Relaxed structures from a DFT study of Cr on Ga's site at the As core of the 90° Shockley partial in GaAs (F-43m)

They can include metastable forms and reference structures, such as a clean host or a free molecule. Learned potentials proposed many of the starting structures, and made any amorphous part.

The defect in the dipole's cell (As288CrGa287, net moment 3 μB), relaxed in r2SCAN:
576
Lattice="19.6274 -19.6999 0.0151 21.968 19.6999 -0.0305 0 0 16.0337" pbc="T T T"
As 15.692 -13.527 0.01
Ga 18.006 -12.705 0.007
As 10.983 -10.247 0.021
As 17.975 -10.244 0.006
Ga 20.293 -9.431 0.004
As 20.325 -6.973 0.005
As 27.201 -6.991 0.001
Ga 22.641 -6.152 0.002
Ga 29.505 -6.201 0.02
Ga 8.597 -6.117 0.015
As 36.228 -3.791 -0.011
As 8.506 -3.658 0.015
As 22.759 -3.692 0.001
As 29.56 -3.745 0.016
Ga 3.811 -2.867 0.011
Ga 18.188 -2.867 0
Ga 25.078 -2.865 -0.006
As 18.528 -0.423 0.001
Ga 1.11 0.418 0.015
As 35.532 2.839 0.036
As 21.136 2.872 -0.004
As 14.358 2.999 -0.009
Ga 23.466 3.709 -0.005
Ga 16.641 3.752 0
As 30.611 6.097 0.041
As 16.711 6.187 0.006
As 23.582 6.163 -0.001
Ga 19.005 6.993 -0.001
Ga 25.914 6.974 0.004
Ga 32.957 6.96 0.026
As 12.134 9.41 -0.012
As 19.024 9.439 0.003
As 25.949 9.436 -0.001
Ga 14.429 10.207 0.027
Ga 21.321 10.265 -0.006
Ga 28.276 10.259 0.012
As 21.281 12.72 -0.01
As 28.248 12.725 -0.007
Ga 16.687 13.468 -0.009
Ga 23.585 13.543 -0.013
As 23.475 15.998 -0.024
Ga 18.852 16.797 -0.023
As 3.453 -0.416 0.071
Ga 7.905 0.403 0.059
Ga 30.564 3.605 0.122
As 14.403 12.646 0.07
Ga 31.869 -3.004 0.22
Ga 13.889 0.617 0.262
As 32.415 -0.616 0.737
Ga 11.639 0.609 1.308
As 34.723 -0.602 1.734
Ga 12.178 -6.052 1.943
As 12.24 -3.568 1.853
Ga 24.317 0.426 1.935
As 10.969 2.93 1.897
Cr 34.056 3.511 1.943
Ga 8.705 7.01 1.946
As 17.001 -16.812 2
Ga 19.298 -15.984 2.011
As 19.175 -13.531 2.008
As 26.047 -13.506 1.988
Ga 14.46 -12.734 2.008
Ga 21.478 -12.714 2.007
As 21.441 -10.259 2.006
As 28.307 -10.259 1.99
As 14.478 -10.25 2.005
Ga 30.616 -9.508 2.002
Ga 9.819 -9.389 2.029
Ga 16.807 -9.426 2.012
Ga 23.741 -9.435 2.006
As 30.606 -7.081 2.01
As 16.844 -6.958 2.017
As 23.765 -6.985 2.006
As 9.828 -6.895 2.015
Ga 26.069 -6.181 2.002
Ga 19.179 -6.149 2.011
As 5.025 -3.671 2.024
As 19.304 -3.689 2.016
As 26.152 -3.727 2
Ga 35.101 -3.019 2.005
Ga 21.64 -2.857 2.003
Ga 28.453 -2.949 2.015
Ga 14.681 -2.812 1.978
As 28.75 -0.5 1.954
As 21.964 -0.41 1.985
Ga 17.495 0.416 2.03
Ga 39.278 0.436 1.965
As 4.242 2.873 1.996
As 17.714 2.871 2.005
As 24.623 2.872 1.99
Ga 20.017 3.701 2.004
Ga 26.994 3.668 2.003
Ga 6.494 3.755 1.959
Ga 13.212 3.819 1.97
As 27.088 6.138 2.003
As 34.132 6.05 1.992
As 13.271 6.237 2.002
As 20.128 6.156 2.004
Ga 29.44 6.939 2.044
Ga 15.575 6.985 2.011
Ga 22.436 6.988 2.004
As 15.581 9.42 2.027
As 22.473 9.446 2.002
As 29.465 9.43 2.015
Ga 17.871 10.242 2.009
Ga 24.789 10.27 2.002
As 17.831 12.689 2.007
As 24.762 12.731 1.995
Ga 20.117 13.524 1.996
Ga 27.08 13.567 2
As 20.006 15.976 1.982
Ga 22.286 16.816 1.978
As 21.964 19.272 1.98
Ga 32.89 -6.297 2.117
Ga 7.345 -2.795 2.061
As 15.203 -0.4 2.061
Ga 4.646 0.425 2.062
As 32.852 -3.866 2.242
As 7.031 -0.341 2.201
As 31.631 2.725 2.182
Ga 30.97 0.387 2.459
As 11.756 -0.363 3.639
Ga 11.185 -2.755 3.913
As 38.079 -0.427 3.907
Ga 27.624 0.398 3.913
Ga 35.697 0.44 3.871
As 35.426 2.879 3.919
Ga 9.86 3.802 3.926
As 9.848 6.233 3.943
As 20.447 -16.823 4.014
Ga 22.736 -15.993 4.018
As 15.68 -13.54 4.002
As 22.621 -13.543 4.012
Ga 17.999 -12.718 4.009
Ga 24.911 -12.722 4.007
As 10.982 -10.26 4.024
As 17.974 -10.258 4.01
As 24.866 -10.276 4.008
Ga 27.161 -9.48 3.999
Ga 13.306 -9.389 4
Ga 20.291 -9.441 4.01
As 20.327 -6.983 4.01
As 27.157 -7.048 4.007
As 13.324 -6.897 3.982
Ga 29.466 -6.337 4.014
Ga 22.638 -6.156 4.008
Ga 15.681 -6.109 4.019
Ga 8.673 -6.005 4.026
As 29.455 -3.923 4.004
As 36.235 -3.763 4.027
As 22.753 -3.701 4.005
As 15.777 -3.641 4.029
As 8.698 -3.496 4.029
Ga 3.785 -2.879 4.017
Ga 25.066 -2.88 4.001
Ga 18.158 -2.849 4.018
As 3.446 -0.424 4.015
As 25.328 -0.427 3.979
Ga 1.128 0.423 3.991
Ga 14.054 0.401 4.05
Ga 20.866 0.422 4.023
As 28.096 2.824 4.046
As 14.287 2.872 3.958
As 21.148 2.873 4.005
As 7.576 2.996 3.987
Ga 16.581 3.686 4.003
Ga 23.479 3.704 4
Ga 37.754 3.697 3.963
As 16.682 6.141 4.013
As 23.595 6.165 4.003
Ga 32.954 6.939 3.976
Ga 12.138 7.017 4.004
Ga 18.982 6.963 4.007
Ga 25.927 6.986 4.004
As 12.13 9.444 4.011
As 19.012 9.415 4.008
As 25.971 9.457 4.002
Ga 14.439 10.196 4.039
Ga 21.31 10.251 4.006
Ga 28.303 10.299 4.01
As 21.272 12.706 4
As 28.307 12.784 3.999
Ga 16.687 13.487 4.018
Ga 23.574 13.532 3.996
As 23.456 15.986 3.985
Ga 18.851 16.822 3.976
As 18.516 -0.405 4.074
Ga 30.503 3.596 4.139
As 30.6 6.088 4.07
As 14.422 12.625 4.079
Ga 31.663 -3.043 4.246
Ga 8.068 0.608 4.282
As 31.137 -0.644 4.774
Ga 10.312 0.6 5.332
As 28.838 -0.629 5.768
As 34.772 -0.471 5.915
Ga 39.25 0.422 5.921
As 10.944 2.922 5.907
As 16.965 -16.822 6.004
Ga 19.276 -15.994 6.014
As 19.163 -13.539 6.017
As 26.046 -13.504 6.024
Ga 14.509 -12.707 6.006
Ga 21.47 -12.723 6.018
As 21.432 -10.267 6.017
As 28.31 -10.261 6.003
As 14.485 -10.236 6.001
Ga 30.611 -9.484 6.031
Ga 9.82 -9.397 6.028
Ga 16.816 -9.425 6.011
Ga 23.733 -9.445 6.01
As 30.604 -7.055 6.04
As 16.854 -6.964 6.009
As 23.754 -6.996 6.014
As 9.829 -6.903 6.027
Ga 19.186 -6.153 6.013
Ga 26.058 -6.206 6.012
Ga 12.175 -6.055 6.006
As 26.121 -3.761 6.013
As 5 -3.7 6.013
As 19.312 -3.697 6.01
As 12.228 -3.566 6.003
Ga 28.42 -3.032 5.99
Ga 21.647 -2.865 6.012
Ga 35.076 -2.936 6.012
Ga 7.308 -2.816 6.013
As 21.976 -0.418 6.021
Ga 4.473 0.417 6.05
Ga 24.294 0.436 6.005
As 4.237 2.878 6.01
As 17.693 2.866 6.013
As 24.598 2.882 6.019
Ga 13.233 3.716 5.971
Ga 20.01 3.689 6.008
Ga 26.948 3.699 6.02
Ga 34.239 3.687 5.985
Ga 6.501 3.757 6.017
As 20.123 6.148 6.011
As 13.258 6.164 5.992
As 27.076 6.159 6.018
As 34.153 6.152 5.997
Ga 8.71 7.002 5.964
Ga 15.556 6.961 6.019
Ga 22.435 6.976 6.007
Ga 29.426 6.967 6.044
As 15.575 9.402 6.039
As 22.47 9.435 6.008
As 29.458 9.447 6.022
Ga 17.869 10.224 6.012
Ga 24.786 10.256 6.006
As 17.838 12.67 6.01
As 24.752 12.716 5.999
Ga 20.116 13.53 6.001
Ga 27.068 13.544 5.997
As 20.005 15.988 5.986
Ga 22.287 16.826 5.987
As 21.976 19.286 5.961
Ga 32.899 -6.289 6.093
Ga 14.639 -2.783 6.056
As 6.756 -0.404 6.093
Ga 17.323 0.422 6.072
As 31.901 2.829 6.14
As 32.866 -3.856 6.173
As 14.93 -0.333 6.197
Ga 32.542 0.45 6.452
As 10.196 -0.391 7.643
Ga 10.819 -2.78 7.912
As 25.501 -0.422 7.942
Ga 27.895 0.418 7.902
Ga 35.926 0.395 7.872
Ga 9.875 3.771 7.926
As 20.434 -16.824 8.021
Ga 22.725 -15.995 8.023
As 15.68 -13.531 8.019
As 22.626 -13.538 8.021
Ga 18.001 -12.711 8.023
Ga 24.907 -12.679 8.015
As 10.983 -10.256 8.036
As 17.97 -10.25 8.022
As 24.88 -10.236 8.016
Ga 13.316 -9.419 8.011
Ga 20.289 -9.434 8.021
Ga 27.184 -9.438 8.007
As 20.324 -6.975 8.022
As 27.202 -6.991 8.018
As 13.354 -6.944 7.989
Ga 22.641 -6.153 8.02
Ga 29.506 -6.201 8.037
Ga 8.598 -6.119 8.033
Ga 15.703 -6.141 8.016
As 36.224 -3.79 8.001
As 8.506 -3.661 8.032
As 15.829 -3.684 8.012
As 22.761 -3.692 8.019
As 29.562 -3.744 8.032
Ga 3.81 -2.867 8.028
Ga 18.187 -2.869 8.018
Ga 25.081 -2.864 8.013
As 18.527 -0.424 8.02
As 38.224 -0.435 7.958
Ga 1.106 0.417 8.032
Ga 20.848 0.423 8.005
As 35.441 2.83 7.997
As 7.633 2.88 7.996
As 21.133 2.872 8.018
As 28.183 2.857 7.987
As 14.358 2.999 8.008
Ga 23.462 3.709 8.021
Ga 37.756 3.711 7.989
Ga 16.64 3.753 8.017
As 30.604 6.104 8.048
As 9.843 6.204 7.963
As 16.711 6.187 8.023
As 23.582 6.164 8.018
Ga 12.14 6.979 7.994
Ga 19.004 6.993 8.016
Ga 25.914 6.976 8.022
Ga 32.944 6.952 8.008
As 12.134 9.41 8.005
As 19.023 9.44 8.02
As 25.949 9.437 8.017
Ga 14.43 10.206 8.044
Ga 21.321 10.266 8.012
Ga 28.276 10.258 8.027
As 21.28 12.721 8.007
As 28.249 12.724 8.01
Ga 16.686 13.468 8.007
Ga 23.584 13.544 8.004
As 23.473 15.999 7.992
Ga 18.847 16.801 7.993
As 3.45 -0.415 8.089
Ga 7.906 0.402 8.074
Ga 30.592 3.619 8.101
As 14.404 12.645 8.087
Ga 31.872 -3.013 8.233
Ga 13.889 0.617 8.281
As 32.428 -0.623 8.738
Ga 11.64 0.61 9.321
As 34.723 -0.61 9.754
As 12.239 -3.57 9.869
As 10.97 2.93 9.913
As 16.98 -16.815 10.017
Ga 19.287 -15.984 10.025
As 19.172 -13.532 10.025
As 26.048 -13.505 10.004
Ga 14.476 -12.747 10.029
Ga 21.477 -12.714 10.023
As 14.468 -10.263 10.023
As 21.441 -10.259 10.022
As 28.308 -10.259 10.006
Ga 30.617 -9.508 10.019
Ga 9.821 -9.395 10.046
Ga 16.802 -9.434 10.029
Ga 23.742 -9.433 10.023
As 30.607 -7.081 10.027
As 16.84 -6.965 10.034
As 23.769 -6.981 10.022
As 9.83 -6.901 10.032
Ga 19.177 -6.153 10.028
Ga 26.074 -6.174 10.019
Ga 12.179 -6.054 9.959
As 5.025 -3.672 10.04
As 19.304 -3.692 10.034
As 26.166 -3.717 10.017
Ga 35.104 -3.03 10.023
Ga 21.641 -2.858 10.02
Ga 28.47 -2.932 10.032
Ga 14.681 -2.812 9.995
As 28.789 -0.474 9.969
As 21.969 -0.41 10.003
Ga 17.494 0.415 10.048
Ga 24.324 0.427 9.952
Ga 39.269 0.432 9.982
As 4.245 2.872 10.009
As 17.712 2.871 10.023
As 24.636 2.874 10.008
Ga 34.158 3.574 10.02
Ga 20.014 3.702 10.023
Ga 27.014 3.668 10.021
Ga 6.497 3.755 9.973
Ga 13.213 3.82 9.987
As 27.091 6.138 10.02
As 34.104 6.074 10.01
As 13.271 6.238 10.019
As 20.128 6.156 10.021
Ga 8.706 7.01 9.963
Ga 15.575 6.985 10.028
Ga 22.437 6.989 10.022
As 15.581 9.421 10.044
As 22.473 9.447 10.019
As 29.465 9.429 10.032
Ga 17.87 10.243 10.025
Ga 24.788 10.271 10.019
As 17.83 12.691 10.023
As 24.762 12.732 10.012
Ga 20.116 13.525 10.012
Ga 27.08 13.566 10.017
As 20.003 15.979 9.998
Ga 22.283 16.817 9.994
As 21.958 19.274 9.997
Ga 32.891 -6.299 10.134
Ga 7.345 -2.796 10.077
As 15.203 -0.4 10.078
Ga 4.647 0.424 10.077
Ga 29.442 6.941 10.061
As 7.031 -0.342 10.216
As 31.709 2.774 10.161
As 32.853 -3.868 10.258
Ga 31.036 0.398 10.474
As 11.753 -0.362 11.654
Ga 11.185 -2.754 11.928
As 38.076 -0.428 11.929
Ga 27.646 0.407 11.925
Ga 35.69 0.418 11.899
Ga 9.86 3.801 11.942
As 20.454 -16.823 12.02
Ga 22.741 -15.992 12.028
As 15.68 -13.542 12.03
As 22.623 -13.542 12.027
Ga 18.003 -12.719 12.029
Ga 24.912 -12.72 12.022
As 10.985 -10.265 12.044
As 17.973 -10.259 12.028
As 24.868 -10.274 12.024
Ga 27.162 -9.478 12.015
Ga 13.307 -9.39 12.021
Ga 20.291 -9.441 12.027
As 20.328 -6.983 12.026
As 27.16 -7.044 12.023
As 13.325 -6.9 11.998
Ga 29.468 -6.333 12.03
Ga 22.641 -6.154 12.024
Ga 15.681 -6.11 12.036
Ga 8.674 -6.007 12.042
As 29.461 -3.917 12.021
As 36.234 -3.764 12.049
As 22.759 -3.698 12.021
As 15.777 -3.643 12.045
As 8.698 -3.497 12.045
Ga 3.786 -2.879 12.032
Ga 25.074 -2.875 12.017
Ga 18.159 -2.849 12.034
As 3.447 -0.424 12.03
As 25.345 -0.422 11.993
Ga 1.129 0.422 12.006
Ga 20.867 0.423 12.038
As 28.154 2.829 12.049
As 14.285 2.872 11.975
As 21.15 2.873 12.02
As 35.419 2.86 12.019
As 7.576 2.996 12.003
Ga 16.579 3.687 12.02
Ga 23.482 3.704 12.013
Ga 37.76 3.699 11.989
As 16.681 6.141 12.03
As 9.848 6.232 11.96
As 23.597 6.165 12.019
Ga 32.948 6.938 12.031
Ga 12.138 7.017 12.021
Ga 18.981 6.964 12.024
Ga 25.93 6.987 12.022
As 12.13 9.444 12.027
As 19.011 9.416 12.024
As 25.971 9.457 12.019
Ga 21.309 10.252 12.022
Ga 28.304 10.297 12.029
As 21.272 12.707 12.016
As 28.307 12.782 12.015
Ga 16.687 13.485 12.036
Ga 23.574 13.532 12.012
As 23.456 15.986 12
Ga 18.849 16.82 11.995
As 18.517 -0.406 12.09
Ga 14.053 0.401 12.064
As 30.601 6.097 12.095
Ga 14.439 10.196 12.056
As 14.421 12.625 12.098
Ga 30.585 3.61 12.169
Ga 31.669 -3.038 12.265
Ga 8.066 0.607 12.297
As 31.154 -0.633 12.795
Ga 10.311 0.601 13.348
As 28.848 -0.622 13.785
As 34.774 -0.475 13.948
Ga 39.257 0.419 13.941
As 10.943 2.922 13.925
As 16.998 -16.824 14.008
Ga 19.298 -15.992 14.021
As 19.169 -13.537 14.035
As 26.046 -13.504 14.04
Ga 14.516 -12.703 14.039
Ga 21.474 -12.72 14.034
As 21.435 -10.265 14.033
As 28.31 -10.26 14.019
As 14.488 -10.233 14.022
Ga 30.611 -9.484 14.048
Ga 9.82 -9.396 14.047
Ga 16.818 -9.423 14.031
Ga 23.735 -9.443 14.026
As 16.855 -6.963 14.025
As 23.756 -6.993 14.03
As 9.829 -6.903 14.044
Ga 19.188 -6.151 14.029
Ga 26.06 -6.203 14.029
Ga 12.175 -6.054 14.022
As 26.126 -3.757 14.03
As 5 -3.7 14.029
As 19.314 -3.696 14.025
As 12.228 -3.565 14.018
Ga 28.425 -3.027 14.007
Ga 21.649 -2.864 14.026
Ga 35.077 -2.939 14.038
Ga 7.308 -2.816 14.028
As 21.979 -0.417 14.034
Ga 24.298 0.438 14.014
As 4.238 2.879 14.024
As 17.693 2.866 14.029
As 24.612 2.882 14.025
Ga 13.232 3.716 13.988
Ga 20.011 3.69 14.022
Ga 26.968 3.696 14.02
Ga 6.501 3.757 14.033
As 20.123 6.149 14.027
As 13.258 6.164 14.009
As 27.08 6.158 14.034
As 34.161 6.155 14.039
Ga 8.71 7.002 13.981
Ga 15.555 6.961 14.036
Ga 22.435 6.977 14.022
As 22.47 9.435 14.024
As 29.46 9.445 14.041
Ga 17.869 10.223 14.029
Ga 24.786 10.256 14.023
As 17.838 12.669 14.027
As 24.752 12.716 14.015
Ga 20.117 13.529 14.018
Ga 27.068 13.544 14.013
As 20.007 15.986 14.002
Ga 22.29 16.825 14.003
As 21.982 19.284 13.976
As 30.604 -7.054 14.057
Ga 32.899 -6.287 14.112
Ga 14.639 -2.783 14.071
As 6.757 -0.404 14.11
Ga 4.474 0.419 14.065
Ga 17.323 0.422 14.087
Ga 34.265 3.69 14.097
Ga 29.43 6.965 14.077
As 15.575 9.402 14.057
As 32.865 -3.853 14.195
As 14.929 -0.333 14.212
As 31.918 2.835 14.199
Ga 32.548 0.45 14.491
As 10.196 -0.39 15.661
Ga 10.82 -2.78 15.928
Ga 27.884 0.414 15.92
Ga 35.947 0.41 15.889
Ga 9.874 3.771 15.943
As 20.441 -16.824 16.037
Ga 22.729 -15.994 16.04
As 22.627 -13.538 16.038
Ga 24.908 -12.679 16.032
As 24.88 -10.236 16.033
Ga 13.317 -9.414 16.031
Ga 27.184 -9.438 16.023
As 13.355 -6.939 16.005
Ga 15.704 -6.138 16.033
As 15.829 -3.682 16.028
As 25.493 -0.423 15.956
As 38.235 -0.442 15.978
Ga 20.848 0.424 16.018
As 7.63 2.881 16.014
As 28.163 2.853 16.002
Ga 37.806 3.713 15.987
As 9.842 6.205 15.979
Ga 12.139 6.979 16.011
